Relaxed structures: P-3m1 TiSe2(0001) on Fm-3m ZrC(100)

12 cells of TiSe2(0001) on 12 of ZrC(100), with [1-210] along [01-2]; the film is strained by +4.3% and −2.6% in the plane and −0.2% along its normal. The learned potential PET-MAD placed the film on the substrate, for up to three pairs of terminations. DFT then relaxed up to 6 Å on each side of the interface, with the rest of the substrate held and the rest of the film rigid, and the same atoms of each slab alone.

The interface (60 C, 48 Se, 24 Ti and 60 Zr atoms), relaxed in r2SCAN+rVV10:
192
Lattice="3.3272 9.9815 0 -13.3087 0 0 0 0 34.56" pbc="T T F"
C -11.647 1.66 6.643
C -8.32 1.66 6.643
C -4.992 1.66 6.643
C -1.665 1.66 6.643
C -8.319 4.987 6.643
C -4.992 4.987 6.643
C -1.665 4.987 6.643
C 1.662 4.987 6.643
C -8.32 8.315 6.643
C -4.992 8.315 6.643
C -1.665 8.315 6.643
C 1.662 8.315 6.643
Zr -9.984 -0.001 6.719
Zr -6.657 -0.001 6.719
Zr -3.33 -0.001 6.719
Zr -0.003 -0.001 6.719
Zr -9.984 3.326 6.719
Zr -6.657 3.326 6.719
Zr -3.33 3.326 6.719
Zr -0.003 3.326 6.719
Zr -9.984 6.653 6.719
Zr -6.657 6.653 6.719
Zr -3.33 6.653 6.719
Zr -0.003 6.653 6.719
Zr -11.646 1.665 9.012
Zr -8.319 1.665 9.012
Zr -4.992 1.665 9.012
Zr -1.665 1.665 9.012
C -9.985 3.325 8.974
C -6.658 3.325 8.974
C -3.33 3.325 8.974
C -0.003 3.325 8.974
Zr -8.319 4.992 9.012
Zr -4.992 4.992 9.012
Zr -1.665 4.992 9.012
Zr 1.662 4.992 9.012
C -9.985 6.652 8.974
C -6.658 6.652 8.974
C -3.33 6.652 8.974
C -0.003 6.652 8.974
Zr -8.319 8.319 9.012
Zr -4.992 8.319 9.012
Zr -1.665 8.319 9.012
Zr 1.662 8.319 9.012
C -6.658 9.98 8.974
C -3.33 9.98 8.974
C -0.003 9.98 8.974
C 3.324 9.98 8.974
Zr -9.982 0 11.332
Zr -6.654 0 11.332
Zr -3.327 0 11.332
Zr 0 0 11.332
C -11.645 1.664 11.332
C -8.318 1.664 11.332
C -4.991 1.664 11.332
C -1.664 1.664 11.332
Zr -9.982 3.327 11.332
Zr -6.654 3.327 11.332
Zr -3.327 3.327 11.332
Zr 0 3.327 11.332
C -8.318 4.991 11.332
C -4.991 4.991 11.332
C -1.664 4.991 11.332
C 1.664 4.991 11.332
Zr -9.982 6.654 11.332
Zr -6.654 6.654 11.332
Zr -3.327 6.654 11.332
Zr 0 6.654 11.332
C -8.318 8.318 11.332
C -4.991 8.318 11.332
C -1.664 8.318 11.332
C 1.664 8.318 11.332
C -6.658 0.004 13.679
C -3.33 0.004 13.698
Zr -11.642 1.661 13.685
Zr -8.318 1.663 13.68
Zr -4.993 1.667 13.686
Zr -1.665 1.666 13.691
C -9.979 3.321 13.681
C -6.65 3.327 13.684
C -3.322 3.332 13.707
C 0.003 3.324 13.703
Zr -11.641 4.986 13.684
Zr -8.314 4.985 13.682
Zr -4.989 4.99 13.688
Zr -1.662 4.991 13.689
C -9.982 6.649 13.703
C -6.654 6.654 13.707
C -3.327 6.659 13.704
C 0 6.655 13.703
Zr -8.317 8.317 13.686
Zr -4.994 8.322 13.683
Zr -1.668 8.323 13.683
Zr 1.66 8.319 13.687
C -6.659 9.979 13.688
C 3.323 9.978 13.709
Zr -6.67 0.013 16.008
Zr -3.341 0.021 16.013
C -11.641 1.647 15.959
C -8.32 1.659 15.959
C -4.997 1.68 15.959
C -1.666 1.669 15.967
Zr -9.964 3.309 16.009
Zr -6.643 3.327 16.012
Zr -3.319 3.337 16.022
Zr 0.013 3.307 16.014
C -11.622 4.968 15.962
C -8.303 4.964 15.953
C -4.972 5 15.96
C -1.634 5.015 15.964
Zr -9.964 6.642 16.001
Zr -6.651 6.651 16.008
Zr -3.339 6.666 16.006
Zr 0.001 6.658 16.006
C -8.338 8.301 15.958
C -5.005 8.337 15.954
C -1.687 8.347 15.961
C 1.637 8.309 15.964
Zr -6.667 9.974 16.016
Zr 3.319 9.972 16.009
Se -7.046 0.299 18.905
Se -3.448 1.093 18.914
Se 0.147 2.034 18.929
Se -9.595 2.882 18.903
Se -6.008 3.628 18.872
Se -2.404 4.434 18.92
Se -8.495 6.231 18.904
Se -4.851 6.973 18.883
Se -7.31 9.54 18.92
Se 1.213 5.378 18.985
Se -1.206 7.762 18.974
Se 2.409 8.688 18.989
Ti -7.558 2.291 20.44
Ti -3.965 3.085 20.434
Ti -6.45 5.619 20.396
Ti -2.847 6.401 20.444
Ti -1.425 0.66 20.498
Ti -11.145 1.522 20.477
Ti -0.345 3.994 20.481
Ti -10.048 4.849 20.463
Ti 0.79 7.309 20.543
Ti -8.908 8.171 20.504
Ti -5.311 8.935 20.456
Ti -1.715 9.724 20.476
Se -9.099 0.954 21.928
Se -5.537 1.751 21.924
Se -8.004 4.279 21.912
Se -4.449 5.064 21.915
Se -6.867 7.594 21.93
Se -3.301 8.394 21.943
Se -12.685 0.167 21.976
Se -1.941 2.614 21.96
Se -11.607 3.478 21.962
Se -0.833 5.925 21.99
Se -10.468 6.801 21.994
Se 0.313 9.284 21.994
Se -7.095 0.463 24.967
Se -3.49 1.295 24.967
Se 0.114 2.127 24.967
Se -9.59 2.959 24.967
Se -5.986 3.79 24.967
Se -2.381 4.622 24.967
Se 1.223 5.454 24.967
Se -8.481 6.286 24.967
Se -4.877 7.117 24.967
Se -1.272 7.949 24.967
Se 2.332 8.781 24.967
Se -7.372 9.613 24.967
Ti -1.471 0.757 26.478
Ti -11.176 1.589 26.478
Ti -7.571 2.421 26.478
Ti -3.967 3.252 26.478
Ti -0.362 4.084 26.478
Ti -10.067 4.916 26.478
Ti -6.462 5.748 26.478
Ti -2.858 6.58 26.478
Ti 0.747 7.411 26.478
Ti -8.957 8.243 26.478
Ti -5.353 9.075 26.478
Ti -1.749 9.907 26.478
Se -12.753 0.243 27.982
Se -9.149 1.074 27.982
Se -5.544 1.906 27.982
Se -1.94 2.738 27.982
Se -11.644 3.57 27.982
Se -8.04 4.402 27.982
Se -4.435 5.233 27.982
Se -0.831 6.065 27.982
Se -10.535 6.897 27.982
Se -6.93 7.729 27.982
Se -3.326 8.56 27.982
Se 0.278 9.392 27.982

The strained slab of P-3m1 TiSe2(0001) alone (48 Se and 24 Ti atoms), relaxed in r2SCAN+rVV10:
72
Lattice="3.3272 9.9815 0 -13.3087 0 0 0 0 22.4" pbc="T T F"
Se -7.056 0.302 6.603
Se -3.454 1.138 6.604
Se 0.148 1.974 6.606
Se -9.55 2.798 6.605
Se -5.95 3.633 6.605
Se -2.347 4.469 6.605
Se 1.264 5.293 6.604
Se -8.444 6.129 6.605
Se -4.844 6.964 6.606
Se -1.232 7.788 6.603
Se 2.369 8.624 6.604
Se -7.338 9.46 6.606
Ti -1.442 0.63 8.113
Ti -11.123 1.443 8.119
Ti -7.546 2.298 8.113
Ti -3.939 3.121 8.114
Ti -0.31 3.938 8.117
Ti -10.041 4.793 8.115
Ti -6.432 5.621 8.114
Ti -2.808 6.429 8.118
Ti 0.772 7.288 8.112
Ti -8.927 8.116 8.114
Ti -5.301 8.929 8.119
Ti -1.725 9.779 8.111
Se -12.709 0.082 9.624
Se -9.111 0.921 9.624
Se -5.502 1.747 9.623
Se -1.896 2.577 9.623
Se -11.607 3.416 9.623
Se -7.997 4.242 9.624
Se -4.391 5.073 9.623
Se -0.793 5.911 9.622
Se -10.493 6.738 9.624
Se -6.886 7.568 9.624
Se -3.288 8.408 9.623
Se 0.32 9.232 9.623
Se -7.088 0.415 12.675
Se -3.483 1.247 12.675
Se 0.121 2.079 12.675
Se -9.583 2.911 12.675
Se -5.979 3.743 12.675
Se -2.374 4.574 12.675
Se 1.23 5.406 12.675
Se -8.474 6.238 12.675
Se -4.87 7.07 12.675
Se -1.265 7.902 12.675
Se 2.339 8.733 12.675
Se -7.365 9.565 12.675
Ti -1.464 0.709 14.187
Ti -11.168 1.541 14.187
Ti -7.564 2.373 14.187
Ti -3.96 3.205 14.187
Ti -0.355 4.036 14.187
Ti -10.059 4.868 14.187
Ti -6.455 5.7 14.187
Ti -2.851 6.532 14.187
Ti 0.754 7.364 14.187
Ti -8.95 8.195 14.187
Ti -5.346 9.027 14.187
Ti -1.742 9.859 14.187
Se -12.746 0.195 15.691
Se -9.141 1.027 15.691
Se -5.537 1.859 15.691
Se -1.933 2.69 15.691
Se -11.637 3.522 15.691
Se -8.032 4.354 15.691
Se -4.428 5.186 15.691
Se -0.823 6.018 15.691
Se -10.528 6.849 15.691
Se -6.923 7.681 15.691
Se -3.319 8.513 15.691
Se 0.286 9.345 15.691
